Relaxed point defects in TaCa2Cu3O6 (C2/m)

Each is one defect in a periodic cell, named by the atoms that it adds and removes. Nearby atoms may have rearranged, and its site needn't be the most stable one. Unless it was free, the lattice is the bulk crystal's, which may come from another functional.

Ta in place of one O atom (Ca10Cu15O29Ta6, charge +1), loosely relaxed in r2SCAN:
60
Lattice="7.8501 0 -5.7211 0 10.1787 0 6.7907 5.0893 5.7238" pbc="T T T"
Ca 7.828 3.399 -5.506
O 7.103 8.644 -5.16
O 7.013 1.316 -4.809
O 6.678 5.255 -4.686
Ta 8.695 8.862 -4.061
Cu 7.047 1.136 -2.976
Cu 6.918 5.49 -2.869
Cu 9.408 6.611 -2.88
Cu 3.92 0.246 -2.827
Cu 9.873 3.672 -2.793
Cu 4.021 6.342 -2.761
Cu 10.16 10.426 -2.813
Cu 7.131 8.083 -2.426
O 3.756 3.301 -1.107
O 12.633 5.081 -1.142
O 9.66 6.532 -1.061
O 6.821 11.46 -1.142
O 12.388 11.698 -1.09
O 9.647 3.62 -1.001
O 7.048 5.257 -1.04
O 12.606 8.75 -0.979
O 4.21 10.371 -1.037
O 3.869 6.393 -0.943
O 10.019 10.222 -0.931
O 6.491 8.538 -0.753
Ca 3.165 8.459 -0.491
Ca 5.962 3.301 -0.3
Ta 3.055 4.773 -0.204
Ta 8.776 5.125 -0.026
Ca 11.68 6.8 0.009
Ca 8.769 8.486 -0.046
Ta 5.886 10.179 0.082
Ta 11.712 10.201 0.058
Ca 8.809 11.873 0.065
Ca 11.679 13.587 0.175
Ca 2.945 1.573 0.348
Ca 5.819 6.742 0.463
O 7.848 3.609 0.918
O 4.597 4.835 0.999
O 2.114 3.705 1.121
O 10.42 5.133 1.123
O 8.016 6.588 1.123
O 1.753 7.307 1.071
O 10.857 8.684 1.053
O 4.811 8.816 1.116
O 7.594 10.169 1.118
O 5.149 11.759 1.074
O 10.882 11.646 1.178
Cu 7.678 14.049 2.687
Cu 4.702 4.841 2.803
Cu 10.54 8.567 2.807
Cu 4.705 11.726 2.829
Cu 8.038 6.65 2.93
Cu 4.596 8.91 2.918
Cu 7.987 10.072 2.875
O 7.845 13.932 4.473
O 7.852 6.735 4.743
O 8.074 10.085 4.701
Ta 6.697 5.21 5.161
Ca 6.736 11.836 5.227

Ta in place of one O atom (Ca10Cu15O29Ta6, charge +3), loosely relaxed in r2SCAN:
60
Lattice="7.8501 0 -5.7211 0 10.1787 0 6.7907 5.0893 5.7238" pbc="T T T"
Ca 7.826 3.388 -5.591
O 6.93 1.406 -4.603
O 6.627 5.154 -4.65
O 7.041 8.663 -4.606
Cu 6.987 5.377 -2.899
Cu 9.662 6.682 -2.904
Cu 9.813 9.752 -2.913
Cu 6.773 1.336 -2.793
Cu 9.801 3.854 -2.763
Cu 7.046 8.618 -2.796
O 3.519 3.53 -1.066
O 12.93 4.973 -1.058
O 7.118 5.359 -1.088
O 9.607 6.595 -1.074
O 12.662 8.753 -1.092
O 10.119 9.843 -1.136
O 3.961 10.44 -1.05
O 9.673 3.696 -0.959
O 3.833 6.487 -1.046
O 6.859 8.614 -0.98
O 12.356 11.711 -0.987
O 6.74 11.683 -0.902
Ca 5.719 3.681 -0.733
Ca 9.122 11.756 -0.735
Ta 5.674 10.017 -0.394
Ca 11.761 6.781 -0.155
Ca 2.838 8.454 -0.157
Ta 8.802 5.202 -0.05
Ta 11.751 10.125 0.031
Ta 14.597 15.237 0.018
Ta 2.896 5.099 0.062
Ca 8.877 8.418 0.154
Ca 2.825 1.745 0.334
Ca 5.828 6.784 0.26
Ca 11.679 13.552 0.292
O 7.559 3.482 0.916
O 4.648 4.929 1.008
O 2.073 6.627 1.022
O 4.954 8.868 0.958
O 10.669 11.527 1.01
O 10.419 5.184 1.09
O 10.966 8.608 1.103
O 1.678 10.053 1.055
O 2.038 3.69 1.179
O 7.948 6.473 1.202
O 7.897 10.229 1.162
Ta 6.938 11.831 1.325
Cu 4.889 4.754 2.837
Cu 10.49 8.57 2.846
Cu 4.863 8.941 2.802
Cu 10.609 11.472 2.842
Cu 7.409 13.983 2.792
Cu 10.611 5.423 2.863
Cu 7.86 6.537 3.01
Cu 8.007 10.025 2.98
Cu 5.189 11.948 3.003
O 7.588 13.824 4.598
O 7.648 6.584 4.813
O 7.972 10.149 4.764
Ca 6.738 11.89 5.632

Ta in place of one O atom (Ca10Cu15O29Ta6, charge -1), loosely relaxed in r2SCAN:
60
Lattice="7.8501 0 -5.7211 0 10.1787 0 6.7907 5.0893 5.7238" pbc="T T T"
Ta 7.8 0.089 -5.572
Ca 7.823 3.455 -5.645
O 6.699 5.305 -4.774
O 6.939 8.385 -4.83
O 6.979 1.585 -4.64
Ta 8.569 8.073 -3.877
Cu 9.818 10.031 -3.024
Cu 6.987 5.885 -2.934
Cu 7.483 10.644 -2.91
Cu 9.864 3.681 -2.831
Cu 10.434 6.519 -2.769
Cu 4.175 6.698 -2.777
Cu 6.194 8.353 -2.779
Cu 3.987 10.092 -2.847
O 6.805 11.51 -1.179
O 12.381 11.691 -1.19
O 3.777 3.697 -1.065
O 7.113 5.28 -1.058
O 4.173 10.301 -1.055
O 9.573 3.635 -1.047
O 9.736 6.49 -1.004
O 3.859 6.61 -0.96
O 12.549 8.733 -1.011
O 10.07 10.318 -1.048
O 12.918 5.047 -0.943
O 6.546 8.613 -0.917
Ca 8.798 8.521 -0.358
Ca 5.959 3.391 -0.282
Ca 3.027 8.581 -0.149
Ta 2.97 5.125 0.013
Ta 8.755 5.15 0.016
Ta 5.909 10.196 0.037
Ta 11.712 10.198 0.003
Ca 8.801 11.877 0.007
Ca 11.619 13.551 -0.026
Ca 3.024 1.802 0.08
Ca 11.712 6.826 0.13
Ca 5.877 6.851 0.332
O 7.873 3.616 1.003
O 1.929 6.696 1.019
O 10.781 8.746 1.042
O 7.643 10.139 1.022
O 5.114 11.795 0.982
O 2.089 3.722 1.082
O 10.487 5.042 1.101
O 4.605 5.052 1.137
O 4.975 8.844 1.141
O 10.884 11.684 1.135
O 8.028 6.6 1.178
Cu 4.557 11.654 2.716
Cu 4.001 8.642 2.833
Cu 10.526 8.808 2.828
Cu 8.017 10.028 2.781
Cu 7.806 13.968 2.814
Cu 4.773 5.102 2.968
Cu 7.971 6.535 3.014
O 8.118 10.125 4.595
O 7.684 13.952 4.621
O 7.779 6.542 4.861
Ca 6.695 11.854 4.958

Ta in place of one O atom (Ca10Cu15O29Ta6, charge -3), loosely relaxed in r2SCAN:
60
Lattice="7.8501 0 -5.7211 0 10.1787 0 6.7907 5.0893 5.7238" pbc="T T T"
Ca 7.944 6.817 -5.291
O 7.066 1.558 -4.664
O 6.639 4.964 -4.72
O 6.962 8.769 -4.525
Cu 9.952 3.586 -2.927
Cu 6.871 4.948 -2.922
Cu 3.902 0.465 -2.816
Cu 6.854 1.463 -2.843
Cu 9.905 6.671 -2.845
Cu 9.683 10.035 -2.846
Cu 7.052 8.91 -2.684
O 12.548 8.623 -1.287
O 3.839 6.59 -1.219
O 9.655 3.612 -1.089
O 7.156 5.084 -1.139
O 3.844 3.651 -1.026
O 12.949 5.07 -1.038
O 9.707 6.581 -1.043
O 9.906 10.081 -0.999
O 6.67 11.625 -1.013
O 13.055 11.566 -1.036
O 4.142 10.432 -0.949
O 6.914 8.844 -0.823
Ca 2.896 8.52 -0.193
Ta 11.79 10.085 -0.219
Ca 11.806 13.534 -0.154
Ca 5.921 3.437 -0.138
Ta 2.989 5.152 -0.093
Ca 11.805 6.764 -0.055
Ca 5.905 6.776 -0.032
Ca 8.799 11.87 -0.027
Ca 2.797 1.818 0.066
Ta 8.838 5.076 0.052
Ca 8.899 8.379 0.18
Ta 5.727 10.204 0.167
O 1.933 3.789 0.932
O 4.92 8.56 0.898
O 10.979 11.634 0.868
O 8.063 3.603 1.036
O 4.607 5.125 1.017
O 7.891 6.431 1.04
O 11.108 8.712 0.965
O 1.668 10.084 1.044
O 10.543 5.136 1.097
O 2.271 6.68 1.074
O 7.297 10.686 1.495
Cu 4.787 3.627 2.379
Cu 4.489 9.484 2.601
Cu 10.814 11.561 2.691
Cu 10.413 8.422 2.766
Ta 5.953 11.526 2.762
Cu 3.511 11.76 2.752
Cu 7.253 13.695 2.787
Cu 8.353 7.147 2.892
Cu 8.27 9.525 2.859
O 7.637 6.488 4.625
O 7.997 10.466 4.612
O 7.572 13.766 4.684
Ca 6.809 8.531 5.438
Ta 6.744 5.102 5.654

Ta in place of one O atom (Ca10Cu15O29Ta6, charge +2, atomic moments summing to 0.7 μB), loosely relaxed in r2SCAN:
60
Lattice="7.8501 0 -5.7211 0 10.1787 0 6.7907 5.0893 5.7238" pbc="T T T"
Ca 7.844 3.413 -5.582
O 7.063 8.737 -4.981
O 7.062 1.323 -4.799
O 6.672 5.193 -4.687
Ta 8.656 8.945 -3.935
Cu 7.084 1.22 -2.961
Cu 6.92 5.358 -2.882
Cu 9.416 6.658 -2.863
Cu 9.862 3.644 -2.828
Cu 4.003 6.362 -2.781
Cu 10.134 10.555 -2.789
Cu 7.151 7.747 -2.372
O 12.69 5.082 -1.165
O 3.775 3.293 -1.122
O 7.056 5.236 -1.059
O 9.682 6.535 -1.053
O 4.196 10.359 -1.054
O 6.82 11.478 -1.148
O 12.43 11.701 -1.079
O 9.642 3.612 -1.03
O 3.843 6.432 -0.962
O 12.596 8.737 -1.017
O 10.003 10.205 -0.928
O 6.545 8.558 -0.822
Ca 3.105 8.482 -0.484
Ca 5.968 3.303 -0.248
Ta 3.065 4.785 -0.245
Ta 8.79 5.113 -0.034
Ca 11.685 6.805 0.017
Ca 8.777 8.484 0.012
Ta 5.886 10.163 0.049
Ta 11.709 10.184 0.029
Ca 8.807 11.863 0.086
Ca 11.658 13.572 0.141
Ca 2.962 1.59 0.332
Ca 5.813 6.759 0.414
O 7.877 3.615 0.934
O 4.585 4.866 0.978
O 10.879 8.676 1.048
O 2.12 3.725 1.084
O 10.439 5.123 1.1
O 7.999 6.567 1.103
O 1.747 7.469 1.136
O 4.815 8.803 1.073
O 7.572 10.158 1.12
O 5.147 11.733 1.066
O 10.904 11.638 1.156
Cu 7.676 14.029 2.701
Cu 4.703 4.852 2.777
Cu 10.57 8.566 2.801
Cu 4.735 11.711 2.836
Cu 10.682 5.312 2.883
Cu 8.044 6.612 2.908
Cu 4.605 8.904 2.881
Cu 7.965 10.098 2.881
O 7.726 13.891 4.495
O 7.843 6.693 4.718
O 8.068 10.153 4.708
Ta 6.684 5.214 5.191
Ca 6.731 11.863 5.37

Ta in place of one O atom (Ca10Cu15O29Ta6, charge +4, atomic moments summing to 0.8 μB), loosely relaxed in r2SCAN:
60
Lattice="7.8501 0 -5.7211 0 10.1787 0 6.7907 5.0893 5.7238" pbc="T T T"
Ca 7.724 3.378 -5.565
O 6.423 5.203 -4.607
O 7.038 8.662 -4.575
O 6.911 1.42 -4.548
Cu 3.981 0.174 -2.758
Cu 6.782 5.084 -2.829
Cu 9.634 6.542 -2.812
Cu 6.981 8.729 -2.769
Cu 9.255 10.05 -2.773
Cu 6.96 1.418 -2.716
Cu 9.049 4.102 -2.746
Ca 10.821 12.288 -2.598
O 12.39 8.809 -1.064
O 3.681 3.656 -0.991
O 7.055 4.999 -1.041
O 9.596 6.424 -1.006
O 6.747 8.648 -0.965
O 9.712 10.496 -0.984
O 12.309 11.743 -0.989
O 9.529 3.288 -0.92
O 12.813 5.001 -0.936
O 3.644 6.545 -0.939
O 4.312 10.433 -0.95
O 6.975 11.677 -0.839
Ca 2.702 1.75 -0.235
Ca 5.751 3.39 0.003
Ca 5.756 6.696 0.009
Ta 5.9 10.067 0.04
Ta 11.639 10.203 0.016
Ta 14.561 15.234 0.016
Ta 8.742 5.043 0.067
Ta 2.825 5.082 0.145
Ca 11.677 6.776 0.081
Ca 8.783 8.362 0.076
Ca 2.844 8.497 0.113
Ta 8.67 11.863 0.356
Ca 11.694 13.58 0.377
O 7.92 3.385 1.029
O 7.777 10.196 1.039
O 7.838 6.397 1.099
O 1.948 6.597 1.114
O 5.044 8.684 1.06
O 10.773 8.771 1.09
O 1.645 10.268 1.11
O 10.492 11.69 1.109
O 4.551 5.046 1.166
O 10.357 5.085 1.197
O 2.028 3.541 1.294
Cu 5.626 11.471 2.339
Cu 7.575 6.522 2.888
Cu 10.584 8.775 2.91
Cu 4.884 8.924 2.864
Cu 7.787 13.041 2.923
Cu 4.781 5.024 2.971
Cu 7.853 10.454 2.963
Cu 10.136 11.673 2.962
O 7.41 6.609 4.687
O 7.604 13.849 4.658
O 7.935 10.07 4.799
Ca 6.707 11.894 5.644

Ta in place of one Ca atom (Ca9Cu15O30Ta6, charge +3), loosely relaxed in r2SCAN:
60
Lattice="7.8501 0 -5.7211 0 10.1787 0 6.7907 5.0893 5.7238" pbc="T T T"
O 7.147 1.823 -4.682
O 6.863 4.84 -4.724
O 6.996 8.846 -4.674
Cu 3.925 3.595 -2.86
Cu 9.535 3.561 -2.871
Cu 7.031 4.929 -2.886
Cu 9.708 6.449 -2.856
Cu 3.93 6.531 -2.86
Cu 6.831 8.797 -2.865
Cu 9.802 10.314 -2.888
Cu 6.997 1.652 -2.842
O 7.081 5.064 -1.071
O 3.627 6.519 -1.067
O 6.712 8.686 -1.065
O 4.16 10.129 -1.057
O 10.138 10.138 -1.105
O 3.705 3.637 -1.046
O 9.614 3.576 -1.048
O 12.973 5.214 -1.03
O 9.651 6.54 -1.037
O 12.89 8.64 -0.997
O 6.739 11.631 -1.05
O 12.644 11.599 -1.041
Ca 2.964 1.686 -0.071
Ca 5.853 6.774 -0.065
Ca 11.711 13.587 -0.095
Ta 0.004 0.025 0
Ca 5.867 3.367 0.003
Ta 2.938 5.095 0.027
Ta 8.775 5.073 0.01
Ca 0.003 6.84 -0.001
Ca 8.781 8.456 -0.009
Ta 5.87 10.162 -0.01
Ta 11.709 10.184 -0.021
Ca 11.682 6.779 0.074
Ca 2.936 8.498 0.094
Ca 8.793 11.865 0.07
O 1.752 3.551 0.996
O 2.002 6.511 1.042
O 5.031 8.665 1.048
O 10.938 8.726 1.05
O 1.673 10.304 1.034
O 4.998 11.63 1.037
O 7.932 3.599 1.066
O 4.51 5.048 1.11
O 10.486 5.042 1.056
O 7.911 6.544 1.051
O 7.565 10.152 1.071
O 11.022 11.61 1.071
Cu 7.653 6.743 2.843
Cu 4.84 5.225 2.894
Cu 5.113 8.656 2.87
Cu 7.612 10.01 2.885
Cu 4.934 11.538 2.856
Cu 7.826 13.895 2.867
Cu 10.716 15.166 2.862
O 7.502 6.912 4.682
O 7.783 9.929 4.723
O 7.652 13.938 4.675
Ta 6.792 8.489 5.719

Ta in place of one Ca atom (Ca9Cu15O30Ta6, charge +2, atomic moments summing to 0.8 μB), loosely relaxed in r2SCAN:
60
Lattice="7.8501 0 -5.7211 0 10.1787 0 6.7907 5.0893 5.7238" pbc="T T T"
Ta 7.852 3.409 -5.717
O 7.099 1.741 -4.712
O 6.809 4.922 -4.746
O 6.997 8.835 -4.669
Cu 6.991 1.63 -2.864
Cu 3.932 3.636 -2.861
Cu 9.546 3.564 -2.893
Cu 7.009 4.926 -2.907
Cu 3.928 6.549 -2.858
Cu 6.849 8.782 -2.859
Cu 3.927 10.082 -2.862
Cu 9.785 10.28 -2.884
Cu 9.729 6.472 -2.846
O 3.735 3.648 -1.05
O 9.604 3.583 -1.062
O 7.084 5.066 -1.087
O 3.646 6.527 -1.062
O 6.722 8.684 -1.056
O 4.171 10.128 -1.058
O 10.111 10.145 -1.097
O 6.746 11.622 -1.062
O 12.616 11.628 -1.057
O 12.957 5.179 -1.037
O 9.644 6.548 -1.027
O 12.804 8.644 -0.974
Ca 2.957 1.692 -0.076
Ca 5.85 6.773 -0.062
Ca 11.709 13.587 -0.087
Ca 5.867 3.367 -0.02
Ta 2.93 5.091 0.035
Ta 8.77 5.072 0.003
Ca 8.781 8.457 0.018
Ta 5.877 10.161 -0.002
Ta 11.717 10.186 -0.025
Ca 11.69 6.784 0.073
Ca 2.939 8.496 0.09
Ca 8.795 11.862 0.063
O 1.853 3.552 0.977
O 1.685 10.272 1.038
O 5.002 11.637 1.025
O 7.924 3.595 1.056
O 10.476 5.042 1.057
O 4.541 5.057 1.097
O 2.028 6.539 1.055
O 7.902 6.533 1.062
O 5.042 8.671 1.064
O 10.911 8.736 1.051
O 7.563 10.156 1.088
O 10.998 11.62 1.068
Cu 4.914 11.561 2.844
Cu 4.866 5.191 2.884
Cu 7.653 6.714 2.864
Cu 5.098 8.655 2.895
Cu 7.629 10.015 2.91
Cu 7.803 13.873 2.859
O 7.545 6.829 4.711
O 7.652 13.919 4.669
O 7.829 10.002 4.751
Ta 6.796 5.123 5.718
Ca 6.793 11.931 5.721

Ta in place of one Cu atom (Ca10Cu14O30Ta6, charge +4), loosely relaxed in r2SCAN:
60
Lattice="7.8501 0 -5.7211 0 10.1787 0 6.7907 5.0893 5.7238" pbc="T T T"
Ca 7.851 3.445 -5.531
O 6.587 5.181 -4.632
O 6.978 1.378 -4.365
O 6.979 8.945 -4.324
Cu 9.777 6.525 -2.869
Cu 6.187 7.684 -2.902
Cu 4.107 10.214 -2.888
Cu 9.651 10.275 -2.852
Ta 6.858 10.375 -2.864
Cu 9.852 3.676 -2.817
Cu 6.82 5.303 -2.844
Cu 4.035 6.553 -2.842
O 6.752 8.943 -1.404
O 6.745 11.55 -1.353
O 3.749 3.632 -1.108
O 7.122 5.188 -1.066
O 9.643 6.578 -1.052
O 4.232 10.197 -1.092
O 9.991 10.269 -1.09
O 12.587 11.699 -1.089
O 9.62 3.657 -1.013
O 12.962 5.123 -1.014
O 3.809 6.576 -1.04
O 12.64 8.766 -1.032
Ca 5.877 3.444 -0.186
Ca 8.808 8.5 -0.057
Ca 11.697 13.595 -0.056
Ca 2.941 1.765 -0.012
Ta 2.934 5.081 -0.002
Ta 8.792 5.143 0.031
Ca 0.024 6.76 -0.014
Ca 11.702 6.86 -0.048
Ca 2.94 8.454 0.011
Ta 11.723 10.222 -0.041
Ca 5.855 6.732 0.101
Ta 5.837 10.199 0.138
Ca 8.811 11.947 0.079
O 7.883 3.675 1.048
O 2.09 6.572 1.039
O 5.061 8.71 1.04
O 10.856 8.767 1
O 7.566 10.179 1.009
O 5.085 11.733 0.99
O 2.124 3.625 1.091
O 4.648 5.032 1.055
O 10.544 5.139 1.077
O 7.969 6.628 1.092
O 1.655 10.219 1.082
O 10.904 11.701 1.065
Cu 10.637 8.769 2.804
Cu 4.991 11.711 2.833
Cu 7.626 13.891 2.849
Cu 4.925 5.044 2.863
Cu 7.709 6.655 2.892
Cu 5.071 8.795 2.889
Cu 7.712 10.098 2.864
O 7.584 6.649 4.731
O 8.006 10.146 4.673
O 7.609 13.801 4.695
Ta 6.836 5.115 5.59

Ta in place of one Cu atom (Ca10Cu14O30Ta6, charge +3, atomic moments summing to 0.8 μB), loosely relaxed in r2SCAN:
60
Lattice="7.8501 0 -5.7211 0 10.1787 0 6.7907 5.0893 5.7238" pbc="T T T"
Ca 7.853 3.444 -5.538
O 6.599 5.177 -4.63
O 7.018 1.385 -4.388
O 6.998 8.942 -4.337
Cu 9.785 6.533 -2.863
Cu 6.192 7.701 -2.903
Cu 4.091 10.167 -2.858
Cu 9.692 10.271 -2.883
Ta 6.874 10.389 -2.859
Cu 9.858 3.676 -2.822
Cu 6.819 5.311 -2.844
Cu 4.033 6.559 -2.847
O 6.73 8.94 -1.389
O 6.717 11.557 -1.327
O 3.748 3.639 -1.106
O 7.107 5.187 -1.067
O 10.038 10.264 -1.097
O 12.598 11.708 -1.071
O 9.624 3.658 -1.021
O 12.962 5.126 -1.01
O 3.806 6.575 -1.045
O 9.653 6.577 -1.048
O 12.64 8.746 -1.017
O 4.188 10.183 -1.028
Ca 5.874 3.44 -0.185
Ca 8.805 8.509 -0.088
Ca 2.942 1.758 -0.019
Ta 2.932 5.088 -0.003
Ta 8.796 5.14 0.039
Ca 0.022 6.774 0.008
Ca 11.704 6.843 0.008
Ca 2.938 8.459 0.008
Ta 11.721 10.219 -0.049
Ca 8.805 11.935 0.037
Ca 11.699 13.604 -0.032
Ca 5.854 6.744 0.087
Ta 5.815 10.202 0.129
O 7.876 3.661 1.033
O 2.092 6.572 1.046
O 10.849 8.767 1.005
O 1.701 10.211 1.018
O 7.563 10.18 1.004
O 5.087 11.743 1.005
O 2.125 3.629 1.085
O 4.646 5.042 1.054
O 10.489 5.12 1.087
O 7.958 6.64 1.074
O 5.067 8.701 1.054
O 10.895 11.698 1.061
Cu 10.635 8.772 2.807
Cu 4.995 11.715 2.846
Cu 7.62 13.872 2.838
Cu 4.925 5.046 2.866
Cu 7.705 6.668 2.877
Cu 5.063 8.781 2.899
Cu 7.707 10.114 2.859
O 7.58 6.659 4.714
O 8.004 10.16 4.672
O 7.595 13.79 4.683
Ta 6.854 5.12 5.598
